Relaxed structures from a DFT study of Co at the coincidence interface of Mo(110) with β-Si3N4(0001)

They can include metastable forms and reference structures, such as a clean host or a free molecule. Learned potentials proposed many of the starting structures, and made any amorphous part.

A periodic cell (CoMo89N64Si48, net moment 1.3 μB), relaxed in r2SCAN with the first 43 atoms held:
202
Lattice="0 7.7175 0 -13.6428 0 0 -1.589 -1.1952 25.0863" pbc="T T T"
Mo -8.42 0.877 0.298
Mo -11.044 1.123 0.42
Mo -5.679 1.087 0.377
Mo -12.134 3.573 0.398
Mo -6.43 3.648 0.365
Mo -1.152 3.65 0.389
Mo -9.145 3.692 0.401
Mo -12.894 6.326 0.419
Mo -1.97 6.362 0.403
Mo -0.095 1.065 0.539
Mo -3.803 3.901 0.468
Mo -4.747 6.328 0.488
Mo -2.956 1.171 0.599
Mo -10.226 6.048 0.669
Mo -7.429 6.262 0.733
N -11.529 1.501 22.033
N -2.222 1.028 22.066
N -6.637 1.457 22.091
Si -14.833 2.458 22.116
N -9.056 4.964 22.099
N -4.761 5.199 22.065
N -13.46 5.405 22.12
Si -10.848 -0.092 22.189
Si -8.401 1.648 22.213
Si -4.013 3.615 22.18
N -2.261 3.849 22.215
Si -1.586 5.47 22.223
Si -7.99 6.339 22.232
N -9.079 0.025 22.329
N -4.514 -0.034 23.431
Si -12.052 2.371 23.426
N -13.751 2.521 23.428
Si -2.784 0.249 23.51
Si -5.623 1.343 23.496
Si -12.49 5.491 23.542
Si -5.175 6.053 23.508
N -11.491 -0.788 23.635
N -8.998 2.539 23.582
N -4.45 2.666 23.573
N -11.335 4.028 23.596
Si -9.538 4.213 23.588
N -6.906 6.341 23.62
N -2.11 6.243 23.74
Mo -10.149 2.36 2.582
Mo -7.405 2.406 2.608
Mo -13.807 4.979 2.607
Mo -11.977 7.52 2.648
Mo -6.497 -0.102 2.724
Mo -12.898 2.397 2.704
Mo -4.699 2.444 2.681
Mo -1.969 2.448 2.663
Mo -11.073 4.915 2.691
Mo -5.59 4.973 2.73
Mo -2.878 5.017 2.68
Mo -1.066 7.542 2.676
Mo -9.243 7.553 2.687
Mo -3.807 7.562 2.683
Mo -8.308 4.93 2.75
Mo -13.793 1.125 4.897
Mo -11.058 1.11 4.907
Mo -8.344 1.122 4.896
Mo -5.597 1.135 4.901
Mo -2.872 1.13 4.912
Mo -11.979 3.675 4.901
Mo -9.239 3.673 4.903
Mo -6.505 3.687 4.92
Mo -3.77 3.708 4.919
Mo -1.059 3.71 4.914
Mo -12.881 6.261 4.897
Mo -10.159 6.259 4.909
Mo -7.424 6.269 4.929
Mo -4.697 6.268 4.925
Mo -1.963 6.278 4.913
Mo -11.972 -0.162 7.13
Mo -9.228 -0.154 7.129
Mo -6.504 -0.149 7.146
Mo -12.88 2.418 7.136
Mo -10.144 2.408 7.123
Mo -7.398 2.422 7.138
Mo -4.674 2.428 7.135
Mo -1.962 2.422 7.142
Mo -11.061 4.978 7.135
Mo -8.324 4.982 7.14
Mo -3.775 -0.147 7.155
Mo -1.066 -0.143 7.15
Mo -13.79 4.987 7.153
Mo -5.584 5.004 7.157
Mo -2.869 5.006 7.158
Mo -11.056 1.147 9.338
Mo -8.297 1.152 9.348
Mo -6.467 3.703 9.347
Mo -12.87 6.273 9.343
Mo -5.59 1.107 9.391
Mo -2.919 1.14 9.409
Mo -13.812 1.18 9.367
Mo -11.938 3.681 9.393
Mo -9.22 3.697 9.352
Mo -3.744 3.734 9.387
Mo -1.068 3.721 9.394
Mo -10.145 6.246 9.367
Mo -7.397 6.275 9.367
Mo -4.707 6.269 9.422
Mo -1.977 6.296 9.422
Mo -9.16 -0.134 11.409
Co -4.703 2.572 11.361
Mo -12.013 -0.127 11.473
Mo -7.33 2.452 11.536
Mo -13.593 4.976 11.506
Mo -1.053 -0.159 11.558
Mo -12.889 2.37 11.587
Mo -10.169 2.356 11.601
Mo -8.28 4.848 11.554
Mo -10.949 5.056 11.619
Mo -5.651 5.077 11.622
Mo -3.764 -0.06 11.695
Mo -6.429 -0.03 11.651
Mo -2.06 2.287 11.696
Mo -2.893 5.008 11.658
N -2.402 0.695 13.12
N -11.565 1.402 13.334
N -2.408 3.62 13.324
Si -4.166 3.443 13.419
N -6.817 1.326 13.46
N -9.19 4.975 13.506
N -4.696 5.12 13.487
Si -1.34 6.122 13.47
Si -10.91 -0.324 13.572
Si -8.55 1.59 13.58
Si -14.344 3.341 13.582
Si -8.049 6.315 13.573
N -9.184 -0.049 13.663
N -13.694 4.987 13.794
N -4.628 -0.024 14.709
Si -2.874 0.247 14.793
Si -5.727 1.363 14.834
Si -12.066 2.21 14.841
N -11.387 3.836 14.841
Si -5.271 6.053 14.839
N -4.628 2.722 14.93
Si -9.639 4.063 14.899
N -13.808 2.447 14.961
N -8.932 2.47 15.016
Si -12.461 5.199 15.012
N -7.032 6.24 14.974
N -2.057 6.434 14.99
N -11.473 6.643 15.024
N -2.35 1.073 16.274
N -11.609 1.389 16.328
N -6.646 1.408 16.345
Si -1.245 2.441 16.32
Si -4.06 3.64 16.318
N -2.292 3.865 16.261
N -4.796 5.247 16.324
Si -10.876 -0.208 16.421
N -9.116 -0.02 16.397
Si -8.402 1.597 16.417
N -9.136 4.89 16.371
N -13.452 5.287 16.445
Si -1.573 5.476 16.369
Si -8.057 6.281 16.403
N -4.58 -0.004 17.728
Si -2.823 0.2 17.739
Si -5.626 1.417 17.767
Si -12.126 2.259 17.755
N -13.898 2.397 17.769
N -8.876 2.465 17.848
N -4.559 2.825 17.784
N -11.405 3.87 17.794
Si -9.638 4.057 17.816
Si -5.294 6.098 17.769
N -7.059 6.267 17.833
N -2.065 6.323 17.813
Si -12.449 5.291 17.859
N -11.382 6.698 17.87
N -2.296 1.022 19.196
N -11.612 1.435 19.206
N -6.604 1.456 19.226
Si -1.237 2.437 19.213
Si -4.041 3.659 19.237
N -2.28 3.859 19.23
N -4.805 5.251 19.215
Si -10.849 -0.156 19.29
N -9.089 0.018 19.317
Si -8.368 1.628 19.291
N -9.11 4.904 19.251
N -13.443 5.34 19.287
Si -1.574 5.473 19.274
Si -8.043 6.31 19.291
Si -2.803 0.187 20.647
Si -12.106 2.318 20.621
N -13.873 2.444 20.637
N -11.363 -0.965 20.747
N -4.565 -0.002 20.673
Si -5.609 1.424 20.661
N -8.865 2.481 20.728
N -4.524 2.81 20.686
N -11.387 3.929 20.713
Si -9.609 4.086 20.705
Si -12.432 5.35 20.707
Si -5.282 6.098 20.664
N -7.041 6.306 20.726
N -2.079 6.301 20.73

A periodic cell (CoMo89N64Si48, net moment 1.7 μB), relaxed in r2SCAN with the first 43 atoms held:
202
Lattice="0 7.7175 0 -13.6428 0 0 -1.589 -1.1952 25.0863" pbc="T T T"
Mo -8.42 0.877 0.298
Mo -11.044 1.123 0.42
Mo -5.679 1.087 0.377
Mo -12.134 3.573 0.398
Mo -6.43 3.648 0.365
Mo -1.152 3.65 0.389
Mo -9.145 3.692 0.401
Mo -12.894 6.326 0.419
Mo -1.97 6.362 0.403
Mo -0.095 1.065 0.539
Mo -3.803 3.901 0.468
Mo -4.747 6.328 0.488
Mo -2.956 1.171 0.599
Mo -10.226 6.048 0.669
Mo -7.429 6.262 0.733
N -11.529 1.501 22.033
N -2.222 1.028 22.066
N -6.637 1.457 22.091
Si -14.833 2.458 22.116
N -9.056 4.964 22.099
N -4.761 5.199 22.065
N -13.46 5.405 22.12
Si -10.848 -0.092 22.189
Si -8.401 1.648 22.213
Si -4.013 3.615 22.18
N -2.261 3.849 22.215
Si -1.586 5.47 22.223
Si -7.99 6.339 22.232
N -9.079 0.025 22.329
N -4.514 -0.034 23.431
Si -12.052 2.371 23.426
N -13.751 2.521 23.428
Si -2.784 0.249 23.51
Si -5.623 1.343 23.496
Si -12.49 5.491 23.542
Si -5.175 6.053 23.508
N -11.491 -0.788 23.635
N -8.998 2.539 23.582
N -4.45 2.666 23.573
N -11.335 4.028 23.596
Si -9.538 4.213 23.588
N -6.906 6.341 23.62
N -2.11 6.243 23.74
Mo -10.152 2.348 2.579
Mo -7.407 2.391 2.606
Mo -0.168 4.966 2.605
Mo -11.981 7.509 2.647
Mo -6.497 -0.116 2.724
Mo -12.901 2.383 2.701
Mo -4.701 2.431 2.679
Mo -1.971 2.436 2.664
Mo -11.077 4.902 2.686
Mo -8.309 4.916 2.747
Mo -5.592 4.958 2.728
Mo -2.881 5.003 2.681
Mo -9.247 7.538 2.688
Mo -3.806 7.546 2.684
Mo -1.07 7.529 2.675
Mo -13.8 1.099 4.895
Mo -11.067 1.086 4.902
Mo -8.349 1.097 4.89
Mo -5.6 1.107 4.898
Mo -2.874 1.103 4.918
Mo -11.988 3.648 4.896
Mo -9.246 3.649 4.89
Mo -6.509 3.663 4.917
Mo -3.773 3.677 4.919
Mo -1.063 3.681 4.911
Mo -12.887 6.235 4.893
Mo -10.165 6.233 4.899
Mo -7.427 6.243 4.924
Mo -4.7 6.241 4.924
Mo -1.966 6.245 4.916
Mo -11.98 -0.206 7.122
Mo -9.243 -0.195 7.12
Mo -6.51 -0.19 7.149
Mo -1.056 -0.187 7.143
Mo -12.887 2.375 7.138
Mo -10.16 2.371 7.11
Mo -7.415 2.386 7.123
Mo -4.679 2.388 7.135
Mo -13.797 4.943 7.149
Mo -11.073 4.933 7.121
Mo -8.35 4.951 7.126
Mo -3.771 -0.19 7.152
Mo -1.961 2.382 7.155
Mo -5.586 4.96 7.152
Mo -2.869 4.968 7.169
Mo -5.616 1.031 9.328
Mo -11.062 1.102 9.342
Mo -8.328 1.101 9.328
Mo -9.246 3.654 9.339
Mo -6.527 3.677 9.302
Mo -12.883 6.213 9.32
Mo -13.772 1.105 9.391
Mo -2.873 1.066 9.386
Mo -11.954 3.632 9.387
Mo -3.771 3.674 9.397
Mo -1.056 3.67 9.414
Mo -10.172 6.206 9.351
Mo -7.419 6.215 9.361
Mo -4.717 6.228 9.438
Mo -1.981 6.246 9.437
Co -11.979 -0.312 11.343
Mo -9.22 -0.178 11.391
Mo -4.743 2.395 11.37
Mo -1.004 -0.181 11.544
Mo -7.409 2.396 11.5
Mo -13.558 4.962 11.509
Mo -6.507 -0.104 11.637
Mo -12.884 2.286 11.637
Mo -10.227 2.306 11.576
Mo -8.321 4.82 11.562
Mo -10.954 4.99 11.589
Mo -5.664 5.014 11.642
Mo -2.041 2.254 11.738
Mo -2.869 4.988 11.663
Mo -3.79 -0.088 11.777
N -2.339 0.654 13.138
Si -11.067 -0.117 13.43
N -11.533 1.597 13.412
N -2.368 3.63 13.361
N -6.833 1.313 13.459
Si -4.117 3.51 13.497
N -9.161 4.992 13.505
N -4.677 5.181 13.494
Si -1.385 6.101 13.457
N -9.273 -0.01 13.619
Si -8.57 1.605 13.583
Si -14.307 3.366 13.603
Si -8.093 6.378 13.571
N -13.681 5.022 13.777
N -4.613 0.021 14.692
Si -2.849 0.257 14.808
Si -5.726 1.402 14.829
Si -5.281 6.103 14.843
Si -12.032 2.332 14.902
N -11.375 3.953 14.884
Si -9.627 4.114 14.906
N -11.542 6.776 14.923
N -13.783 2.51 15.002
N -8.933 2.511 15.012
N -4.635 2.772 14.971
Si -12.463 5.301 14.994
N -7.045 6.293 14.966
N -2.058 6.437 14.997
N -2.332 1.094 16.281
N -6.645 1.437 16.343
Si -1.238 2.475 16.338
N -2.295 3.893 16.288
N -4.804 5.288 16.329
Si -10.888 -0.152 16.362
N -9.12 0.018 16.371
N -11.584 1.46 16.35
Si -8.403 1.632 16.41
Si -4.065 3.681 16.35
N -9.126 4.93 16.379
N -13.449 5.338 16.438
Si -1.568 5.5 16.38
Si -8.058 6.324 16.402
N -4.577 0.026 17.728
Si -2.819 0.223 17.745
Si -5.628 1.444 17.767
Si -12.121 2.295 17.777
N -13.895 2.426 17.787
N -8.871 2.494 17.847
N -4.563 2.853 17.8
N -11.402 3.906 17.81
Si -9.636 4.087 17.818
Si -12.445 5.328 17.847
Si -5.297 6.131 17.777
N -7.06 6.304 17.836
N -2.068 6.344 17.821
N -11.382 6.737 17.826
N -2.296 1.04 19.203
N -11.61 1.453 19.213
N -6.605 1.472 19.226
Si -1.237 2.455 19.224
Si -4.041 3.68 19.249
N -2.281 3.877 19.241
N -4.806 5.272 19.218
Si -10.849 -0.139 19.269
N -9.089 0.036 19.308
Si -8.369 1.646 19.286
N -9.109 4.923 19.256
N -13.439 5.364 19.28
Si -1.571 5.491 19.276
Si -8.044 6.331 19.292
Si -2.804 0.194 20.648
Si -12.105 2.326 20.629
N -13.871 2.454 20.643
N -11.36 -0.955 20.733
N -4.566 0.007 20.675
Si -5.611 1.432 20.66
N -8.865 2.488 20.729
N -4.526 2.818 20.689
N -11.387 3.937 20.719
Si -9.609 4.093 20.704
Si -12.431 5.361 20.703
Si -5.284 6.108 20.668
N -7.042 6.317 20.729
N -2.079 6.309 20.734

A periodic cell (CoMo89N64Si48, net moment 1.5 μB), relaxed in r2SCAN with the first 43 atoms held:
202
Lattice="0 7.7175 0 -13.6428 0 0 -1.589 -1.1952 25.0863" pbc="T T T"
Mo -8.42 0.877 0.298
Mo -11.044 1.123 0.42
Mo -5.679 1.087 0.377
Mo -12.134 3.573 0.398
Mo -6.43 3.648 0.365
Mo -1.152 3.65 0.389
Mo -9.145 3.692 0.401
Mo -12.894 6.326 0.419
Mo -1.97 6.362 0.403
Mo -0.095 1.065 0.539
Mo -3.803 3.901 0.468
Mo -4.747 6.328 0.488
Mo -2.956 1.171 0.599
Mo -10.226 6.048 0.669
Mo -7.429 6.262 0.733
N -11.529 1.501 22.033
N -2.222 1.028 22.066
N -6.637 1.457 22.091
Si -14.833 2.458 22.116
N -9.056 4.964 22.099
N -4.761 5.199 22.065
N -13.46 5.405 22.12
Si -10.848 -0.092 22.189
Si -8.401 1.648 22.213
Si -4.013 3.615 22.18
N -2.261 3.849 22.215
Si -1.586 5.47 22.223
Si -7.99 6.339 22.232
N -9.079 0.025 22.329
N -4.514 -0.034 23.431
Si -12.052 2.371 23.426
N -13.751 2.521 23.428
Si -2.784 0.249 23.51
Si -5.623 1.343 23.496
Si -12.49 5.491 23.542
Si -5.175 6.053 23.508
N -11.491 -0.788 23.635
N -8.998 2.539 23.582
N -4.45 2.666 23.573
N -11.335 4.028 23.596
Si -9.538 4.213 23.588
N -6.906 6.341 23.62
N -2.11 6.243 23.74
Mo -10.154 2.354 2.582
Mo -7.411 2.399 2.609
Mo -0.169 4.973 2.606
Mo -11.981 7.514 2.649
Mo -6.502 -0.108 2.724
Mo -12.902 2.39 2.704
Mo -4.704 2.437 2.677
Mo -1.972 2.443 2.661
Mo -11.078 4.908 2.689
Mo -8.314 4.925 2.75
Mo -5.597 4.966 2.73
Mo -2.883 5.009 2.68
Mo -9.25 7.546 2.689
Mo -1.069 7.535 2.676
Mo -3.81 7.554 2.686
Mo -13.801 1.112 4.897
Mo -11.068 1.098 4.907
Mo -8.355 1.107 4.896
Mo -5.609 1.119 4.9
Mo -2.88 1.116 4.913
Mo -11.989 3.662 4.901
Mo -9.251 3.663 4.903
Mo -6.515 3.675 4.916
Mo -3.781 3.692 4.915
Mo -1.063 3.695 4.913
Mo -12.886 6.247 4.899
Mo -10.17 6.247 4.913
Mo -7.436 6.256 4.928
Mo -4.708 6.254 4.921
Mo -1.969 6.259 4.915
Mo -11.981 -0.177 7.137
Mo -9.246 -0.175 7.138
Mo -3.782 -0.17 7.145
Mo -1.065 -0.17 7.14
Mo -12.881 2.396 7.148
Mo -10.161 2.392 7.125
Mo -7.425 2.402 7.128
Mo -4.692 2.404 7.129
Mo -1.975 2.409 7.141
Mo -11.075 4.96 7.136
Mo -8.351 4.967 7.136
Mo -6.522 -0.176 7.156
Mo -13.795 4.967 7.159
Mo -5.607 4.98 7.156
Mo -2.878 4.985 7.158
Mo -5.63 1.052 9.322
Mo -9.25 3.676 9.348
Mo -6.531 3.69 9.3
Mo -12.875 6.255 9.343
Mo -11.043 1.101 9.377
Mo -8.336 1.116 9.362
Mo -2.896 1.088 9.37
Mo -13.828 1.167 9.371
Mo -11.948 3.662 9.397
Mo -3.786 3.702 9.386
Mo -1.077 3.7 9.394
Mo -10.159 6.227 9.413
Mo -4.722 6.236 9.429
Mo -7.451 6.259 9.414
Mo -1.993 6.272 9.423
Co -9.197 -0.164 11.435
Mo -4.754 2.425 11.363
Mo -12.066 -0.116 11.488
Mo -7.413 2.407 11.499
Mo -8.294 4.814 11.55
Mo -13.598 4.973 11.5
Mo -1.035 -0.165 11.562
Mo -6.462 -0.106 11.616
Mo -12.888 2.382 11.585
Mo -10.187 2.355 11.601
Mo -10.952 5.052 11.632
Mo -3.816 -0.062 11.745
Mo -2.074 2.285 11.714
Mo -5.671 5.025 11.653
Mo -2.868 5.004 11.66
N -2.364 0.678 13.128
N -11.549 1.384 13.305
N -6.81 1.324 13.437
N -2.369 3.646 13.358
Si -10.873 -0.366 13.542
Si -4.113 3.51 13.496
N -9.174 5.013 13.491
N -4.669 5.18 13.497
Si -1.359 6.095 13.466
Si -8.008 6.348 13.533
N -9.166 -0.034 13.586
Si -8.548 1.604 13.572
Si -14.313 3.351 13.588
N -13.673 5 13.788
N -4.608 0.012 14.708
Si -2.848 0.254 14.797
Si -5.714 1.394 14.821
Si -12.043 2.205 14.824
N -11.37 3.839 14.819
Si -9.622 4.083 14.883
Si -5.259 6.093 14.853
N -13.785 2.452 14.964
N -8.919 2.486 15.007
N -4.625 2.764 14.969
Si -12.443 5.206 15.006
N -7.02 6.258 14.967
N -2.045 6.436 14.996
N -11.444 6.642 15.016
N -2.332 1.083 16.277
N -11.594 1.394 16.32
N -6.634 1.424 16.337
Si -1.229 2.451 16.322
Si -4.049 3.666 16.349
N -2.278 3.876 16.276
N -4.779 5.275 16.335
Si -10.86 -0.202 16.411
N -9.102 -0.008 16.374
Si -8.389 1.61 16.408
N -9.123 4.9 16.362
N -13.435 5.295 16.44
Si -1.556 5.485 16.374
Si -8.043 6.292 16.391
N -4.57 0.013 17.732
Si -2.812 0.21 17.74
Si -12.114 2.265 17.749
Si -5.619 1.431 17.765
N -13.886 2.405 17.771
N -8.867 2.471 17.842
N -4.554 2.841 17.799
N -11.393 3.877 17.785
Si -9.627 4.065 17.808
Si -5.287 6.116 17.778
N -7.053 6.279 17.831
N -2.052 6.333 17.815
Si -12.436 5.298 17.855
N -11.369 6.705 17.863
N -2.289 1.03 19.198
N -11.605 1.44 19.203
N -6.6 1.463 19.223
Si -1.229 2.444 19.214
Si -4.035 3.67 19.248
N -2.274 3.866 19.235
N -9.103 4.908 19.247
N -4.798 5.262 19.22
Si -10.844 -0.151 19.286
N -9.084 0.024 19.311
Si -8.364 1.634 19.287
N -13.434 5.345 19.283
Si -1.565 5.48 19.274
Si -8.039 6.316 19.287
Si -2.801 0.191 20.647
Si -12.102 2.32 20.62
N -13.868 2.447 20.638
N -11.359 -0.962 20.744
N -4.563 0.003 20.674
Si -5.608 1.427 20.661
N -8.862 2.482 20.726
N -4.523 2.813 20.689
N -11.383 3.932 20.711
Si -9.605 4.088 20.701
Si -12.429 5.353 20.707
Si -5.281 6.104 20.667
N -7.04 6.31 20.726
N -2.074 6.305 20.73

A periodic cell (CoMo89N64Si48, net moment 1.9 μB), relaxed in r2SCAN with the first 43 atoms held:
202
Lattice="0 7.7175 0 -13.6428 0 0 -1.589 -1.1952 25.0863" pbc="T T T"
Mo -8.42 0.877 0.298
Mo -11.044 1.123 0.42
Mo -5.679 1.087 0.377
Mo -12.134 3.573 0.398
Mo -6.43 3.648 0.365
Mo -1.152 3.65 0.389
Mo -9.145 3.692 0.401
Mo -12.894 6.326 0.419
Mo -1.97 6.362 0.403
Mo -0.095 1.065 0.539
Mo -3.803 3.901 0.468
Mo -4.747 6.328 0.488
Mo -2.956 1.171 0.599
Mo -10.226 6.048 0.669
Mo -7.429 6.262 0.733
N -11.529 1.501 22.033
N -2.222 1.028 22.066
N -6.637 1.457 22.091
Si -14.833 2.458 22.116
N -9.056 4.964 22.099
N -4.761 5.199 22.065
N -13.46 5.405 22.12
Si -10.848 -0.092 22.189
Si -8.401 1.648 22.213
Si -4.013 3.615 22.18
N -2.261 3.849 22.215
Si -1.586 5.47 22.223
Si -7.99 6.339 22.232
N -9.079 0.025 22.329
N -4.514 -0.034 23.431
Si -12.052 2.371 23.426
N -13.751 2.521 23.428
Si -2.784 0.249 23.51
Si -5.623 1.343 23.496
Si -12.49 5.491 23.542
Si -5.175 6.053 23.508
N -11.491 -0.788 23.635
N -8.998 2.539 23.582
N -4.45 2.666 23.573
N -11.335 4.028 23.596
Si -9.538 4.213 23.588
N -6.906 6.341 23.62
N -2.11 6.243 23.74
Mo -10.153 2.354 2.578
Mo -7.409 2.398 2.602
Mo -0.167 4.973 2.604
Mo -11.981 7.513 2.644
Mo -6.498 -0.11 2.721
Mo -12.901 2.389 2.7
Mo -4.701 2.436 2.676
Mo -1.971 2.442 2.659
Mo -11.077 4.907 2.686
Mo -8.309 4.921 2.747
Mo -5.593 4.963 2.725
Mo -2.881 5.008 2.68
Mo -9.247 7.545 2.685
Mo -1.069 7.534 2.672
Mo -3.807 7.553 2.682
Mo -13.8 1.111 4.889
Mo -11.065 1.096 4.9
Mo -8.349 1.104 4.887
Mo -5.603 1.116 4.89
Mo -2.874 1.113 4.909
Mo -11.985 3.66 4.893
Mo -9.248 3.658 4.892
Mo -6.507 3.672 4.916
Mo -3.774 3.689 4.913
Mo -1.061 3.694 4.906
Mo -12.887 6.248 4.891
Mo -10.168 6.246 4.901
Mo -7.43 6.252 4.92
Mo -4.703 6.253 4.918
Mo -1.966 6.257 4.911
Mo -11.984 -0.183 7.123
Mo -9.238 -0.178 7.12
Mo -3.774 -0.176 7.142
Mo -1.063 -0.171 7.138
Mo -12.894 2.396 7.128
Mo -10.156 2.388 7.112
Mo -7.415 2.402 7.118
Mo -4.679 2.396 7.124
Mo -1.97 2.398 7.141
Mo -13.795 4.958 7.146
Mo -11.072 4.957 7.123
Mo -8.345 4.965 7.119
Mo -5.589 4.975 7.14
Mo -2.872 4.98 7.146
Mo -6.503 -0.182 7.151
Mo -11.069 1.128 9.322
Mo -8.321 1.115 9.326
Mo -5.616 1.055 9.315
Mo -9.237 3.68 9.339
Mo -6.524 3.689 9.288
Mo -12.876 6.254 9.336
Mo -2.88 1.084 9.402
Mo -13.826 1.152 9.378
Mo -11.952 3.655 9.383
Mo -3.789 3.688 9.375
Mo -1.069 3.695 9.382
Mo -10.154 6.222 9.356
Mo -7.402 6.236 9.369
Mo -1.973 6.263 9.407
Mo -4.694 6.235 9.453
Mo -9.177 -0.153 11.401
Mo -4.736 2.454 11.376
Mo -12.026 -0.142 11.451
Mo -7.388 2.421 11.489
Mo -13.576 4.984 11.505
Co -2.798 4.957 11.46
Mo -1.097 -0.242 11.618
Mo -6.455 -0.054 11.64
Mo -12.899 2.335 11.575
Mo -10.193 2.351 11.589
Mo -8.292 4.855 11.563
Mo -10.984 5.027 11.605
Mo -3.805 -0.051 11.693
Mo -2.058 2.265 11.727
Mo -5.65 5.01 11.677
N -2.345 0.704 13.147
N -11.555 1.426 13.346
N -6.79 1.359 13.447
N -2.313 3.957 13.396
Si -4.069 3.636 13.469
N -9.148 4.993 13.518
N -4.792 5.232 13.514
Si -1.62 5.703 13.482
Si -10.91 -0.288 13.562
Si -8.533 1.615 13.575
Si -14.27 3.296 13.566
Si -8.036 6.351 13.584
N -9.179 -0.022 13.658
N -13.669 4.978 13.76
N -4.607 0.037 14.734
Si -2.833 0.232 14.783
Si -5.685 1.437 14.819
N -11.378 3.869 14.838
Si -12.041 2.235 14.855
N -4.575 2.806 14.924
Si -9.628 4.09 14.902
Si -5.293 6.133 14.891
N -13.789 2.452 14.982
N -8.924 2.494 15.011
Si -12.465 5.235 14.993
N -7.041 6.299 15.002
N -2.117 6.37 14.981
N -11.464 6.671 15.016
N -2.313 1.054 16.271
N -11.592 1.413 16.337
N -6.623 1.464 16.331
Si -1.234 2.441 16.333
Si -4.05 3.679 16.344
N -2.279 3.867 16.294
N -4.794 5.283 16.346
Si -10.867 -0.186 16.419
N -9.109 0.011 16.405
Si -8.386 1.626 16.412
N -9.131 4.914 16.378
N -13.449 5.314 16.435
Si -1.572 5.48 16.385
Si -8.061 6.311 16.42
N -4.575 0.018 17.74
Si -2.816 0.208 17.74
Si -5.619 1.44 17.765
Si -12.118 2.275 17.763
N -13.889 2.407 17.78
N -8.867 2.484 17.848
N -4.55 2.845 17.793
N -11.401 3.887 17.795
Si -9.634 4.074 17.819
Si -5.292 6.122 17.791
N -7.058 6.292 17.847
N -2.063 6.33 17.822
Si -12.445 5.308 17.851
N -11.378 6.714 17.865
N -2.292 1.03 19.198
N -11.606 1.446 19.21
N -6.602 1.468 19.223
Si -1.233 2.444 19.219
Si -4.035 3.671 19.247
N -2.276 3.867 19.241
N -4.802 5.262 19.226
Si -10.847 -0.146 19.29
N -9.088 0.03 19.321
Si -8.366 1.64 19.289
N -9.109 4.916 19.256
N -13.439 5.349 19.283
Si -1.568 5.48 19.279
Si -8.044 6.323 19.299
Si -2.803 0.192 20.647
Si -12.104 2.323 20.625
N -13.869 2.448 20.641
N -11.362 -0.961 20.745
N -4.564 0.003 20.676
Si -5.61 1.429 20.66
N -8.863 2.486 20.729
N -4.523 2.813 20.688
N -11.386 3.933 20.715
Si -9.608 4.09 20.706
Si -12.431 5.354 20.706
Si -5.282 6.105 20.671
N -7.04 6.313 20.732
N -2.077 6.306 20.733
